Relaxed crystal structures

CuHf2O5 (P-6m2), relaxed in r2SCAN:
{"group": "P-6m2", "cell": {"a": 3.221, "c": 12.729}, "sites": [["Cu", "1a", 0, 0, 0], ["Hf", "2h", "1/3", "2/3", 0.2844], ["O", "1c", "1/3", "2/3", 0], ["O", "2g", 0, 0, 0.3603], ["O", "2i", "2/3", "1/3", 0.2092]]}

CuHf2O5 (P212121), relaxed in r2SCAN:
{"group": "P2_12_12_1", "cell": {"a": 6.968, "b": 3.612, "c": 15.38}, "sites": [["Cu", "4a", 0.4161, 0.7499, 0.0012], ["Hf", "4a", 0.1707, 0.3703, 0.8571], ["Hf", "4a", 0.6668, 0.3675, 0.8195], ["O", "4a", 0.63, 0.8664, 0.7665], ["O", "4a", 0.1407, 0.8639, 0.7885], ["O", "4a", 0.1673, 0.8228, 0.9528], ["O", "4a", 0.4455, 0.3827, 0.905], ["O", "4a", 0.8862, 0.3871, 0.8999]]}

CuHf2O5 (P-1), relaxed in r2SCAN:
{"group": "P-1", "cell": {"a": 7.691, "b": 4.995, "c": 5.341, "alpha": 88.84, "beta": 79.4, "gamma": 89.13}, "sites": [["Cu", "1a", 0, 0, 0], ["Cu", "1g", 0, 0.5, 0.5], ["Hf", "2i", 0.3092, 0.526, 0.7669], ["Hf", "2i", 0.3772, 0.9437, 0.2683], ["O", "2i", 0.2265, 0.8303, 0.9991], ["O", "2i", 0.1954, 0.7259, 0.4931], ["O", "2i", 0.1027, 0.2956, 0.7649], ["O", "2i", 0.4351, 0.2543, 0.9838], ["O", "2i", 0.4679, 0.2513, 0.4773]]}

CuHf2O5 (P-1), relaxed in r2SCAN:
{"group": "P-1", "cell": {"a": 5.146, "b": 5.301, "c": 6.956, "alpha": 90.32, "beta": 75.75, "gamma": 87.79}, "sites": [["Cu", "1g", 0, 0.5, 0.5], ["Cu", "1f", 0.5, 0, 0.5], ["Hf", "2i", 0.1786, 0.0565, 0.1523], ["Hf", "2i", 0.5953, 0.5491, 0.2287], ["O", "2i", 0.937, 0.3559, 0.2596], ["O", "2i", 0.3009, 0.8279, 0.3465], ["O", "2i", 0.3509, 0.3255, 0.4486], ["O", "2i", 0.8628, 0.8446, 0.1337], ["O", "2i", 0.527, 0.2641, 0.0344]]}

CuHf2O5 (P-1), relaxed in r2SCAN:
{"group": "P-1", "cell": {"a": 5.013, "b": 5.208, "c": 34.303, "alpha": 90.43, "beta": 92.04, "gamma": 89.97}, "sites": [["Cu", "1g", 0, 0.5, 0.5], ["Cu", "1f", 0.5, 0, 0.5], ["Cu", "2i", 0.488, 0.5115, 0.4537], ["Cu", "2i", 0.9894, 0.0095, 0.4535], ["Cu", "2i", 0.9722, 0.5291, 0.4055], ["Cu", "2i", 0.4838, 0.035, 0.4068], ["Hf", "2i", 0.252, 0.0435, 0.032], ["Hf", "2i", 0.6865, 0.5441, 0.0444], ["Hf", "2i", 0.1906, 0.4633, 0.1083], ["Hf", "2i", 0.6254, 0.9644, 0.1208], ["Hf", "2i", 0.1296, 0.051, 0.1847], ["Hf", "2i", 0.5631, 0.5512, 0.197], ["Hf", "2i", 0.067, 0.4714, 0.2606], ["Hf", "2i", 0.5081, 0.9745, 0.2733], ["Hf", "2i", 0.0118, 0.0715, 0.3386], ["Hf", "2i", 0.4407, 0.557, 0.3463], ["O", "2i", 0.5533, 0.2599, 0.0031], ["O", "2i", 0.9046, 0.8434, 0.0247], ["O", "2i", 0.034, 0.3448, 0.0516], ["O", "2i", 0.3852, 0.7632, 0.0732], ["O", "2i", 0.492, 0.2439, 0.0794], ["O", "2i", 0.8427, 0.6622, 0.1012], ["O", "2i", 0.9733, 0.163, 0.1279], ["O", "2i", 0.3239, 0.7481, 0.1496], ["O", "2i", 0.4307, 0.2682, 0.1557], ["O", "2i", 0.7803, 0.8537, 0.1779], ["O", "2i", 0.914, 0.3567, 0.2038], ["O", "2i", 0.2636, 0.771, 0.2258], ["O", "2i", 0.3714, 0.2505, 0.2318], ["O", "2i", 0.7163, 0.6634, 0.2547], ["O", "2i", 0.8601, 0.1611, 0.2792], ["O", "2i", 0.2062, 0.7568, 0.302], ["O", "2i", 0.309, 0.2764, 0.3072], ["O", "2i", 0.6644, 0.8743, 0.3323], ["O", "2i", 0.7913, 0.3808, 0.3511], ["O", "2i", 0.2008, 0.8072, 0.3804], ["O", "2i", 0.2578, 0.2997, 0.3844], ["O", "2i", 0.7476, 0.2679, 0.4327], ["O", "2i", 0.7164, 0.7672, 0.4282], ["O", "2i", 0.2534, 0.2547, 0.4773], ["O", "2i", 0.2351, 0.7548, 0.4759]]}

CuHf2O5 (P1), relaxed in r2SCAN:
{"group": "P1", "cell": {"a": 5.028, "b": 5.217, "c": 34.387, "alpha": 90.62, "beta": 85.83, "gamma": 99.03}, "sites": [["Cu", "1a", 0.824, 0.23, 0.751], ["Cu", "1a", 0.3236, 0.7571, 0.7531], ["Cu", "1a", 0.292, 0.1932, 0.7988], ["Cu", "1a", 0.7916, 0.6885, 0.7968], ["Cu", "1a", 0.7642, 0.1816, 0.8435], ["Cu", "1a", 0.2621, 0.6824, 0.8444], ["Cu", "1a", 0.2432, 0.1879, 0.8913], ["Cu", "1a", 0.7476, 0.6918, 0.8894], ["Cu", "1a", 0.7314, 0.259, 0.9348], ["Cu", "1a", 0.2289, 0.7314, 0.9368], ["Hf", "1a", 0.2696, 0.266, 0.0048], ["Hf", "1a", 0.7063, 0.8525, 0.9957], ["Hf", "1a", 0.226, 0.7503, 0.0701], ["Hf", "1a", 0.6706, 0.3363, 0.0828], ["Hf", "1a", 0.1846, 0.2546, 0.1592], ["Hf", "1a", 0.6346, 0.8371, 0.1466], ["Hf", "1a", 0.1522, 0.7534, 0.2229], ["Hf", "1a", 0.5912, 0.3354, 0.2357], ["Hf", "1a", 0.108, 0.2535, 0.3121], ["Hf", "1a", 0.5593, 0.8353, 0.2993], ["Hf", "1a", 0.0763, 0.7532, 0.3757], ["Hf", "1a", 0.5149, 0.335, 0.3885], ["Hf", "1a", 0.0316, 0.2526, 0.465], ["Hf", "1a", 0.4834, 0.8346, 0.4522], ["Hf", "1a", 0.0007, 0.7533, 0.5287], ["Hf", "1a", 0.4381, 0.3357, 0.5412], ["Hf", "1a", 0.9533, 0.2482, 0.6178], ["Hf", "1a", 0.4107, 0.8344, 0.605], ["Hf", "1a", 0.9319, 0.7635, 0.683], ["Hf", "1a", 0.3596, 0.3503, 0.6921], ["O", "1a", 0.0653, 0.8506, 0.0186], ["O", "1a", 0.5269, 0.5657, 0.0372], ["O", "1a", 0.5206, 0.0582, 0.04], ["O", "1a", 0.0479, 0.3629, 0.0561], ["O", "1a", 0.8564, 0.7204, 0.0984], ["O", "1a", 0.3746, 1.0282, 0.1128], ["O", "1a", 0.3745, 0.53, 0.1165], ["O", "1a", 0.8391, 0.2193, 0.1309], ["O", "1a", 0.978, 0.8728, 0.1754], ["O", "1a", 0.4472, 0.5627, 0.1896], ["O", "1a", 0.4448, 0.0621, 0.1926], ["O", "1a", 0.9627, 0.3732, 0.2066], ["O", "1a", 0.7817, 0.7152, 0.2521], ["O", "1a", 0.2982, 1.0267, 0.2659], ["O", "1a", 0.2968, 0.5268, 0.2691], ["O", "1a", 0.7663, 0.215, 0.2829], ["O", "1a", 0.9008, 0.8737, 0.3286], ["O", "1a", 0.3707, 0.562, 0.3424], ["O", "1a", 0.3691, 0.062, 0.3455], ["O", "1a", 0.8856, 0.3736, 0.3593], ["O", "1a", 0.7056, 0.7146, 0.405], ["O", "1a", 0.2223, 1.0263, 0.4188], ["O", "1a", 0.2206, 0.5261, 0.4219], ["O", "1a", 0.6903, 0.2146, 0.4357], ["O", "1a", 0.826, 0.8722, 0.4812], ["O", "1a", 0.2942, 0.5609, 0.4952], ["O", "1a", 0.2936, 0.0616, 0.4982], ["O", "1a", 0.8102, 0.3715, 0.5125], ["O", "1a", 0.627, 0.7179, 0.5569], ["O", "1a", 0.1482, 1.0283, 0.5713], ["O", "1a", 0.1445, 0.5265, 0.575], ["O", "1a", 0.6118, 0.2187, 0.5895], ["O", "1a", 0.7616, 0.8606, 0.6316], ["O", "1a", 0.2179, 0.5558, 0.6479], ["O", "1a", 0.2214, 0.0635, 0.6507], ["O", "1a", 0.7415, 0.3478, 0.6692], ["O", "1a", 0.555, 0.7317, 0.7039], ["O", "1a", 0.1011, 1.043, 0.7252], ["O", "1a", 0.062, 0.5287, 0.7269], ["O", "1a", 0.4433, 1.0315, 0.961], ["O", "1a", 0.4803, 0.546, 0.9628], ["O", "1a", 0.9133, 0.2345, 0.9838], ["O", "1a", 0.5428, 0.4333, 0.7683], ["O", "1a", 0.5782, 0.9624, 0.7827], ["O", "1a", 0.0272, 0.4343, 0.8143], ["O", "1a", 0.0299, 0.9349, 0.8267], ["O", "1a", 0.5122, 0.4339, 0.8613], ["O", "1a", 0.4975, 0.9342, 0.8737], ["O", "1a", 1.0185, 0.4614, 0.9052], ["O", "1a", 0.9655, 0.9333, 0.9199]]}

CuHf2O5 (Pnma), relaxed in r2SCAN:
{"group": "Pnma", "cell": {"a": 10.367, "b": 3.333, "c": 11.488}, "sites": [["Hf", "4c", 0.1307, 0.25, 0.1761], ["Hf", "4c", 0.1398, 0.25, 0.5157], ["Cu", "4c", 0.176, 0.25, 0.8419], ["O", "4c", 0.455, 0.25, 0.071], ["O", "4c", 0.2066, 0.25, 0.0099], ["O", "4c", 0.2301, 0.25, 0.6802], ["O", "4c", 0.4862, 0.25, 0.6686], ["O", "4c", 0.1958, 0.25, 0.3445]]}

MgHf2O5 (Pnma), no spin, relaxed in r2SCAN:
{"group": "Pnma", "cell": {"a": 10.305, "b": 3.322, "c": 11.679}, "sites": [["Hf", "4c", 0.1405, 0.25, 0.1801], ["Hf", "4c", 0.1406, 0.25, 0.5174], ["Mg", "4c", 0.1715, 0.25, 0.8462], ["O", "4c", 0.4597, 0.25, 0.0727], ["O", "4c", 0.2101, 0.25, 0.0157], ["O", "4c", 0.2258, 0.25, 0.6813], ["O", "4c", 0.4818, 0.25, 0.6706], ["O", "4c", 0.2117, 0.25, 0.3484]]}

CuHf2O5 (P21), relaxed in r2SCAN:
{"group": "P2_1", "cell": {"a": 5.163, "b": 5.155, "c": 13.621, "beta": 96.33}, "sites": [["Hf", "2a", 0.2783, 0.04, 0.9832], ["Hf", "2a", 0.2434, 0.4575, 0.1762], ["Hf", "2a", 0.6834, 0.9544, 0.211], ["Hf", "2a", 0.2047, 0.0409, 0.3645], ["Cu", "2a", 0.6844, 0.5097, 0.3634], ["Cu", "2a", 0.241, 0.4939, 0.5049], ["O", "2a", 0.0505, 0.3102, 0.0431], ["O", "2a", 0.4341, 0.7526, 0.0897], ["O", "2a", 0.5302, 0.2416, 0.1029], ["O", "2a", 0.9145, 0.6879, 0.1507], ["O", "2a", 0.0035, 0.201, 0.2396], ["O", "2a", 0.3974, 0.7405, 0.2844], ["O", "2a", 0.4831, 0.2411, 0.291], ["O", "2a", 0.8859, 0.8158, 0.3467], ["O", "2a", 0.9459, 0.2952, 0.4403], ["O", "2a", 0.4297, 0.1694, 0.4889]]}

CuHf6O13 (P-1), relaxed in r2SCAN:
{"group": "P-1", "cell": {"a": 5.1, "b": 5.208, "c": 17.34, "alpha": 90.74, "beta": 90.32, "gamma": 89.57}, "sites": [["Cu", "1g", 0, 0.5, 0.5], ["Cu", "1f", 0.5, 0, 0.5], ["Hf", "2i", 0.2419, 0.0446, 0.0628], ["Hf", "2i", 0.6755, 0.5467, 0.0875], ["Hf", "2i", 0.161, 0.4685, 0.213], ["Hf", "2i", 0.5968, 0.9685, 0.239], ["Hf", "2i", 0.0737, 0.0721, 0.3663], ["Hf", "2i", 0.5044, 0.5576, 0.3863], ["O", "2i", 0.5475, 0.2584, 0.0071], ["O", "2i", 0.9033, 0.8379, 0.0475], ["O", "2i", 0.0154, 0.3408, 0.1031], ["O", "2i", 0.37, 0.7642, 0.1432], ["O", "2i", 0.4682, 0.248, 0.1578], ["O", "2i", 0.8219, 0.6748, 0.198], ["O", "2i", 0.9329, 0.1788, 0.2542], ["O", "2i", 0.2933, 0.7539, 0.292], ["O", "2i", 0.3838, 0.273, 0.3088], ["O", "2i", 0.7456, 0.8558, 0.3519], ["O", "2i", 0.8489, 0.3669, 0.4057], ["O", "2i", 0.2526, 0.8177, 0.4392], ["O", "2i", 0.3186, 0.3082, 0.465]]}

CuHf2O5 (Pc), relaxed in r2SCAN:
{"group": "Pn", "cell": {"a": 4.816, "b": 61.484, "c": 3.231, "beta": 89.65}, "sites": [["Hf", "2a", -0.0001, 0.0197, -0.0001], ["Hf", "2a", 0.4999, 0.0591, 0.4999], ["Hf", "2a", -0.0001, 0.0985, 0], ["Hf", "2a", 0.4999, 0.1379, 0.5], ["Hf", "2a", 0, 0.1773, 0], ["Hf", "2a", 0.4999, 0.2167, 0.5], ["Hf", "2a", 0, 0.2561, 0], ["Hf", "2a", 0.4991, 0.2955, 0.5], ["Hf", "2a", -0.0001, 0.3348, 0.0004], ["Hf", "2a", 0.4911, 0.3739, 0.5011], ["Cu", "2a", 0.3856, 0.4164, 0.1554], ["Cu", "2a", 0.9004, 0.415, 0.6911], ["Cu", "2a", 0.3507, 0.4578, 0.6457], ["Cu", "2a", 0.8479, 0.4577, 0.1496], ["Cu", "2a", 0.3328, 0.5, 0.1722], ["O", "2a", 0.6954, 0.9956, -0.0011], ["O", "2a", 0.3045, 0.0438, 0.001], ["O", "2a", 0.8045, 0.035, 0.501], ["O", "2a", 0.1954, 0.0832, 0.4989], ["O", "2a", 0.6954, 0.0744, -0.0011], ["O", "2a", 0.3045, 0.1226, 0.001], ["O", "2a", 0.8045, 0.1138, 0.501], ["O", "2a", 0.1953, 0.162, 0.4989], ["O", "2a", 0.6953, 0.1532, -0.0011], ["O", "2a", 0.3048, 0.2014, 0.0011], ["O", "2a", 0.8047, 0.1926, 0.5011], ["O", "2a", 0.1948, 0.2407, 0.4989], ["O", "2a", 0.695, 0.232, -0.0011], ["O", "2a", 0.3068, 0.28, 0.001], ["O", "2a", 0.8061, 0.2715, 0.5011], ["O", "2a", 0.1908, 0.3191, 0.4991], ["O", "2a", 0.6922, 0.3111, -0.0011], ["O", "2a", 0.3236, 0.3575, -0.002], ["O", "2a", 0.8197, 0.3512, 0.5016], ["O", "2a", 0.1893, 0.3965, 0.5016], ["O", "2a", 0.6634, 0.3927, -0.0057], ["O", "2a", 0.1117, 0.4371, 0.3717], ["O", "2a", 0.6207, 0.4363, 0.8579], ["O", "2a", 0.084, 0.4789, 0.4265], ["O", "2a", 0.5839, 0.4787, 0.9257]]}

CuHf2O5 (P21/c), relaxed in r2SCAN:
{"group": "P2_1/c", "cell": {"a": 13.844, "b": 5.184, "c": 10.77, "beta": 111.73}, "sites": [["Cu", "4e", 0.0118, 0.0285, 0.3714], ["Cu", "4e", 0.1011, 0.0053, 0.1082], ["Hf", "4e", 0.1794, 0.5568, 0.3723], ["Hf", "4e", 0.2365, 0.042, 0.5991], ["Hf", "4e", 0.3764, 0.5401, 0.883], ["Hf", "4e", 0.4298, 0.0421, 0.1087], ["O", "4e", 0.073, 0.6965, 0.7385], ["O", "4e", 0.1121, 0.7226, 0.9943], ["O", "4e", 0.12, 0.2169, 0.9667], ["O", "4e", 0.1257, 0.1638, 0.698], ["O", "4e", 0.2793, 0.6746, 0.2728], ["O", "4e", 0.3058, 0.244, 0.4647], ["O", "4e", 0.308, 0.7401, 0.0175], ["O", "4e", 0.3293, 0.168, 0.2088], ["O", "4e", 0.476, 0.6692, 0.7835], ["O", "4e", 0.4991, 0.2419, 0.9743]]}
